Relaxed structures from a DFT study of a neutral O atom on N's site in H-covered GaN(0001)-2×2 with N adatoms

They can include metastable forms and reference structures, such as a clean host or a free molecule. Learned potentials proposed many of the starting structures, and made any amorphous part.

A slab (B3F9Ga60H15N62O), relaxed in r2SCAN+rVV10 with the first 45 atoms held:
150
Lattice="11.0051 0 0 -5.5026 9.5307 0 0 0 27.5" pbc="T T F"
F 0.544 0.077 6
F 2.546 1.078 6
F 7.915 2.021 6
F 6.047 3.254 6
F 8.049 4.255 6
F 2.412 5.198 6
F 0.545 6.431 6
F 2.546 7.432 6
F -3.091 8.375 6
B 1.834 0 6.457
B 7.337 3.177 6.457
B 1.834 6.354 6.457
H 7.337 0 6.987
H -0.917 1.588 6.987
H 4.586 1.588 6.987
H 1.834 3.177 6.987
H -0.917 4.765 6.987
H 4.585 4.765 6.987
H -3.668 6.354 6.987
H -0.917 7.942 6.987
H 4.585 7.942 6.987
N 1.834 0 7.997
N 7.337 0 7.997
N -0.917 1.588 7.997
N 4.586 1.588 7.997
N 1.834 3.177 7.997
N 7.337 3.177 7.997
N -0.917 4.765 7.997
N 4.585 4.765 7.997
N -3.668 6.354 7.997
N 1.834 6.354 7.997
N -0.917 7.942 7.997
N 4.585 7.942 7.997
Ga 3.668 0 8.635
Ga 9.171 0 8.635
Ga 0.917 1.588 8.635
Ga 6.42 1.588 8.635
Ga -1.834 3.177 8.635
Ga 3.668 3.177 8.635
Ga 0.917 4.765 8.635
Ga 6.42 4.765 8.635
Ga -1.834 6.354 8.635
Ga 3.668 6.354 8.635
Ga -4.585 7.942 8.635
Ga 0.917 7.942 8.635
N 3.675 0.002 10.59
N 9.169 0 10.568
N 0.912 1.594 10.582
N 6.414 1.583 10.59
N -1.829 3.177 10.576
N 3.669 3.175 10.581
N 0.915 4.758 10.576
N 6.417 4.772 10.582
N -1.834 6.355 10.568
N 3.675 6.353 10.576
N 0.914 7.947 10.582
N 6.417 7.937 10.576
Ga 4.586 1.588 11.162
Ga 10.081 1.59 11.237
Ga 1.825 3.18 11.235
Ga 7.343 3.182 11.219
Ga -0.916 4.764 11.229
Ga 4.587 4.774 11.235
Ga 1.838 6.348 11.221
Ga -3.666 6.36 11.237
Ga -0.915 7.935 11.235
Ga 4.586 7.941 11.23
Ga -3.676 9.528 11.219
Ga 1.839 9.526 11.235
N 1.845 0.001 13.165
N 7.332 0.009 13.174
O 4.585 1.59 13.159
N 10.075 1.587 13.176
N 1.847 3.176 13.174
N 7.331 3.168 13.165
N -0.917 4.767 13.164
N 4.58 4.754 13.174
N 1.841 6.343 13.167
N -3.66 6.365 13.176
N 4.585 7.943 13.164
N -0.922 7.951 13.174
Ga 0.91 1.587 13.803
Ga -1.823 3.19 13.847
Ga 0.901 4.771 13.847
Ga 6.425 4.771 13.803
Ga 3.672 6.371 13.847
Ga 0.922 7.933 13.803
Ga 6.404 7.94 13.847
Ga 6.483 1.59 13.871
Ga 3.638 3.23 13.875
Ga -1.829 6.337 13.852
Ga -1.866 9.478 13.87
Ga 3.681 9.517 13.852
N 0.915 1.588 15.709
N 6.421 4.767 15.709
N 0.919 7.94 15.709
N 3.685 0.03 15.786
N 6.384 1.588 15.786
N 3.686 3.146 15.789
N -1.824 3.199 15.789
N 0.892 4.763 15.789
N -1.82 6.333 15.792
N 3.682 6.373 15.789
N 6.395 7.945 15.789
N 3.679 9.507 15.792
Ga 1.819 0.018 16.398
Ga -0.902 1.589 16.395
Ga 1.818 3.159 16.397
Ga 7.329 3.199 16.398
Ga 4.609 4.77 16.398
Ga 7.329 6.341 16.395
Ga 1.827 6.366 16.395
Ga -0.893 7.938 16.398
Ga 1.826 9.508 16.397
Ga 4.586 1.587 16.58
Ga -0.917 4.765 16.565
Ga 4.586 7.941 16.565
N 1.816 0.036 18.291
N -0.875 1.589 18.291
N 1.816 3.142 18.289
N 7.316 3.212 18.291
N 4.626 4.765 18.29
N 7.316 6.319 18.29
N 1.814 6.39 18.291
N -0.877 7.945 18.29
N 1.813 9.498 18.289
N 4.586 1.589 18.723
N -0.917 4.765 18.727
N 4.585 7.942 18.727
Ga 0.918 1.589 19.03
Ga 6.42 4.766 19.03
Ga 0.917 7.943 19.03
Ga 9.09 0.142 19.073
Ga 6.586 1.589 19.078
Ga 9.09 3.034 19.076
Ga 3.586 3.321 19.077
Ga 1.081 4.766 19.074
Ga 3.586 6.212 19.076
Ga -1.916 6.495 19.074
Ga -4.422 7.942 19.074
Ga -1.917 9.387 19.08
N 8.254 1.588 20.279
N 2.751 4.765 20.279
N -2.751 7.942 20.278
H 0.92 1.59 20.602
H 6.419 4.764 20.602
H 0.917 7.945 20.602
H 8.254 1.588 21.295
H 2.751 4.765 21.295
H -2.751 7.942 21.295

A slab (B3F9Ga60H15N62O), relaxed in r2SCAN+rVV10 with the first 45 atoms held:
150
Lattice="11.0051 0 0 -5.5026 9.5307 0 0 0 27.5" pbc="T T F"
F 0.544 0.077 6
F 2.546 1.078 6
F 7.915 2.021 6
F 6.047 3.254 6
F 8.049 4.255 6
F 2.412 5.198 6
F 0.545 6.431 6
F 2.546 7.432 6
F -3.091 8.375 6
B 1.834 0 6.457
B 7.337 3.177 6.457
B 1.834 6.354 6.457
H 7.337 0 6.987
H -0.917 1.588 6.987
H 4.586 1.588 6.987
H 1.834 3.177 6.987
H -0.917 4.765 6.987
H 4.585 4.765 6.987
H -3.668 6.354 6.987
H -0.917 7.942 6.987
H 4.585 7.942 6.987
N 1.834 0 7.997
N 7.337 0 7.997
N -0.917 1.588 7.997
N 4.586 1.588 7.997
N 1.834 3.177 7.997
N 7.337 3.177 7.997
N -0.917 4.765 7.997
N 4.585 4.765 7.997
N -3.668 6.354 7.997
N 1.834 6.354 7.997
N -0.917 7.942 7.997
N 4.585 7.942 7.997
Ga 3.668 0 8.635
Ga 9.171 0 8.635
Ga 0.917 1.588 8.635
Ga 6.42 1.588 8.635
Ga -1.834 3.177 8.635
Ga 3.668 3.177 8.635
Ga 0.917 4.765 8.635
Ga 6.42 4.765 8.635
Ga -1.834 6.354 8.635
Ga 3.668 6.354 8.635
Ga -4.585 7.942 8.635
Ga 0.917 7.942 8.635
N 3.676 -0.001 10.576
N 9.172 0.001 10.568
N 0.914 1.594 10.595
N 6.415 1.583 10.576
N -1.828 3.178 10.576
N 3.666 3.177 10.58
N 0.915 4.758 10.589
N 6.415 4.77 10.582
N -1.833 6.353 10.568
N 3.676 6.355 10.576
N 0.914 7.946 10.582
N 6.417 7.937 10.576
Ga 7.338 0.004 11.234
Ga 4.591 1.58 11.23
Ga 10.074 1.59 11.234
Ga 1.834 3.178 11.169
Ga 7.337 3.174 11.221
Ga -0.925 4.764 11.23
Ga 4.586 4.775 11.235
Ga -3.667 6.357 11.234
Ga 1.842 6.358 11.219
Ga -0.919 7.941 11.237
Ga 4.588 7.943 11.232
Ga -3.66 9.518 11.218
N 1.846 0 13.164
N 7.344 0.009 13.173
N 4.576 1.591 13.165
N 10.081 1.597 13.173
O 1.84 3.184 13.165
N 7.341 3.169 13.167
N -0.912 4.76 13.165
N 4.564 4.765 13.174
N 1.845 6.336 13.166
N -3.662 6.364 13.173
N -0.926 7.941 13.176
N 4.586 7.946 13.167
Ga 0.882 1.523 13.814
Ga 6.416 1.588 13.846
Ga 6.427 4.767 13.797
Ga 0.918 7.948 13.797
Ga 6.408 7.938 13.846
Ga 3.678 0.006 13.853
Ga -1.837 3.19 13.853
Ga 3.753 3.167 13.878
Ga 0.868 4.836 13.873
Ga -1.833 6.348 13.851
Ga 3.677 6.372 13.853
Ga 3.67 9.516 13.851
N 0.924 1.599 15.699
N 6.419 4.768 15.706
N 0.92 7.942 15.706
N 3.684 0.024 15.793
N 6.392 1.591 15.789
N -1.822 3.203 15.793
N 3.678 3.158 15.79
N 0.896 4.765 15.787
N -1.818 6.331 15.792
N 3.684 6.381 15.794
N 6.397 7.948 15.789
N 3.685 9.513 15.792
Ga 1.832 0.015 16.396
Ga -0.903 1.594 16.396
Ga 1.827 3.165 16.397
Ga 7.325 3.195 16.395
Ga 4.608 4.776 16.399
Ga 7.329 6.341 16.392
Ga 1.832 6.379 16.399
Ga -0.895 7.942 16.395
Ga 1.826 9.518 16.392
Ga 4.59 1.584 16.573
Ga -0.923 4.766 16.573
Ga 4.59 7.949 16.566
N 1.814 0.041 18.289
N -0.872 1.592 18.289
N 1.815 3.145 18.286
N 7.318 3.215 18.291
N 4.627 4.767 18.292
N 7.317 6.321 18.287
N 1.814 6.391 18.292
N -0.874 7.945 18.29
N 1.815 9.498 18.287
N 4.586 1.591 18.728
N -0.915 4.767 18.727
N 4.587 7.945 18.728
Ga 0.919 1.592 19.03
Ga 6.422 4.769 19.03
Ga 0.918 7.947 19.03
Ga 9.09 0.144 19.072
Ga 6.586 1.591 19.074
Ga 9.089 3.036 19.077
Ga 3.588 3.321 19.075
Ga 1.082 4.768 19.075
Ga 3.587 6.213 19.077
Ga -1.916 6.499 19.073
Ga -4.421 7.945 19.072
Ga -1.916 9.39 19.077
N 8.256 1.589 20.277
N 2.75 4.764 20.278
N -2.753 7.945 20.277
H 0.922 1.598 20.601
H 6.421 4.771 20.602
H 0.921 7.946 20.602
H 8.257 1.588 21.293
H 2.749 4.762 21.294
H -2.753 7.945 21.293
